Relaxed structures from a DFT study of Ga on Ge's site in GeO2 (P42/mnm)

They can include metastable forms and reference structures, such as a clean host or a free molecule. Learned potentials proposed many of the starting structures, and made any amorphous part.

A periodic cell (GaGe47O96, charge -1), relaxed in HSEsol:
144
Lattice="0 8.7437 8.5478 8.7437 0 -8.5478 0 8.7437 -8.5478" pbc="T T T"
O 7.398 7.399 -14.243
O 7.896 5.223 -12.823
O 5.223 7.897 -12.823
O 7.895 9.592 -12.816
Ge 6.558 10.929 -12.82
Ge 8.74 4.373 -11.397
O 7.405 7.406 -11.396
Ge 4.372 8.74 -11.397
O 5.71 10.079 -11.396
O 7.408 11.777 -11.396
O 7.893 5.225 -9.971
Ge 6.557 6.558 -9.973
O 5.224 7.894 -9.971
O 3.533 9.593 -9.976
O 7.895 9.592 -9.971
Ge 6.556 10.931 -9.972
O 5.223 12.264 -9.976
O 7.894 13.954 -9.976
O 7.406 3.036 -8.547
Ge 4.371 4.372 -8.547
Ge 8.74 4.366 -8.547
O 5.71 5.711 -8.547
O 3.035 7.406 -8.547
O 7.407 7.407 -8.547
Ge 4.365 8.74 -8.547
O 5.71 10.079 -8.547
O 7.408 11.777 -8.547
O 7.875 0.869 -7.067
Ge 6.575 2.168 -7.116
O 5.222 3.521 -7.123
O 3.521 5.223 -7.123
O 7.893 5.225 -7.123
Ge 2.168 6.576 -7.115
Ge 6.557 6.558 -7.121
O 0.868 7.875 -7.067
O 5.224 7.894 -7.123
O 3.533 9.593 -7.119
O 7.895 9.592 -7.123
Ge 2.187 10.931 -7.131
Ge 6.556 10.931 -7.123
O 5.223 12.264 -7.118
O 7.894 13.954 -7.119
Ge 6.556 15.3 -7.131
O 5.689 1.35 -5.687
O 3.033 3.034 -5.695
O 7.394 3.054 -5.687
Ge 4.371 4.372 -5.701
Ge 8.74 4.373 -5.697
O 1.349 5.69 -5.687
O 5.71 5.71 -5.695
O 3.054 7.394 -5.687
O 7.405 7.406 -5.698
Ge 0 8.744 -5.711
Ge 4.372 8.74 -5.697
O 1.345 10.089 -5.695
O 5.71 10.079 -5.699
O 3.037 11.781 -5.701
O 7.408 11.777 -5.699
Ge 4.371 13.116 -5.698
O 5.706 14.45 -5.701
Ge 2.185 2.186 -4.268
O 5.219 3.524 -4.271
O 3.524 5.22 -4.271
O 7.896 5.223 -4.272
Ge 2.185 6.559 -4.272
Ge 6.558 6.558 -4.268
O 0.848 7.895 -4.268
O 5.223 7.897 -4.272
O 3.52 9.591 -4.275
O 7.895 9.592 -4.279
Ge 2.185 10.929 -4.279
Ge 6.558 10.929 -4.274
O 0.847 12.265 -4.275
O 5.219 12.268 -4.275
O 3.524 13.963 -4.275
Ge 6.558 15.302 -4.279
O 7.398 7.399 -2.851
Ge 0 8.744 -2.852
O 5.689 10.094 -2.86
O 3.033 11.778 -2.851
O 7.394 11.798 -2.86
O 1.349 14.433 -2.86
O 5.71 14.454 -2.851
O 3.054 16.138 -2.86
O 3.037 3.037 -2.846
Ge 4.371 4.372 -2.849
O 1.335 5.711 -2.848
O 5.706 5.707 -2.845
O 3.033 7.409 -2.848
Ge 4.371 8.747 -2.849
O 1.338 10.082 -2.848
Ge 0.003 13.115 -2.849
Ge 4.371 13.116 -2.845
O 7.875 9.613 -1.48
O 0.868 16.619 -1.48
Ge 2.187 2.187 -1.415
O 0.849 3.534 -1.428
O 3.52 5.223 -1.429
Ge 2.187 6.557 -1.424
Ge 6.556 6.557 -1.415
O 0.848 7.895 -1.424
O 5.21 7.895 -1.428
O 3.519 9.594 -1.423
Ge 2.186 10.93 -1.425
Ge 6.575 10.912 -1.431
O 0.85 12.263 -1.423
O 5.222 12.265 -1.423
O 3.521 13.966 -1.423
Ge 2.168 15.319 -1.431
Ga 0 0 0.001
O 1.375 1.376 0.001
O 3.055 3.056 0.001
Ge 4.371 4.372 0.001
O 1.335 5.711 0.001
O 5.688 5.688 0.001
O 3.033 7.409 0.001
O 7.368 7.368 0.001
Ge 0 8.744 0.001
Ge 4.377 8.748 0.001
O 1.336 10.08 0.001
O 5.708 10.081 0.001
O 3.033 11.777 0.001
Ge 0.003 13.122 0.001
O 1.337 14.452 0.001
O 0.849 3.534 1.429
O 3.52 5.223 1.43
Ge 2.187 6.557 1.425
O 0.848 7.895 1.425
O 5.21 7.895 1.429
O 3.519 9.594 1.424
Ge 2.186 10.93 1.426
O 0.85 12.263 1.424
O 1.335 5.711 2.849
O 3.033 7.409 2.849
O 1.338 10.082 2.85
Ge 0 8.744 2.854
Ge 4.371 8.747 2.851
Ge 0.003 13.115 2.851
Ge 2.185 6.559 4.273
O 0.848 7.895 4.269
O 3.52 9.591 4.276
O 0.847 12.265 4.276
Ge 0 8.744 5.713
O 1.345 10.089 5.697
